Relaxed crystal structures

YTh2 (P-6m2), relaxed in r2SCAN:
{"group": "P-6m2", "cell": {"a": 3.597, "c": 34.614}, "sites": [["Y", "1a", 0, 0, 0], ["Y", "1d", "1/3", "2/3", 0.5], ["Y", "2g", 0, 0, 0.3344], ["Th", "2h", "1/3", "2/3", 0.1668], ["Th", "2i", "2/3", "1/3", 0.084], ["Th", "2i", "2/3", "1/3", 0.2497], ["Th", "2i", "2/3", "1/3", 0.4168]]}

Y2TcAl3 (P63/mmc), relaxed in r2SCAN:
{"group": "P6_3/mmc", "cell": {"a": 5.516, "c": 8.897}, "sites": [["Y", "4f", "1/3", "2/3", 0.0517], ["Tc", "2a", 0, 0, 0], ["Al", "6h", 0.8387, 0.6774, 0.25]]}

Y5Ge2Sb2 (Cmce), no spin, relaxed in r2SCAN:
{"group": "Cmce", "cell": {"a": 15.113, "b": 7.946, "c": 7.968}, "sites": [["Y", "4a", 0, 0, 0], ["Y", "16g", 0.1267, 0.1617, 0.3391], ["Ge", "8f", 0, 0.1428, 0.6415], ["Sb", "8d", 0.204, 0, 0]]}

YZrSn (P4/nmm), relaxed in PBEsol:
{"group": "P4/nmm", "origin": 2, "cell": {"a": 4.315, "c": 8.15}, "sites": [["Y", "2c", 0.25, 0.25, 0.3421], ["Zr", "2a", 0.75, 0.25, 0], ["Sn", "2c", 0.25, 0.25, 0.7335]]}
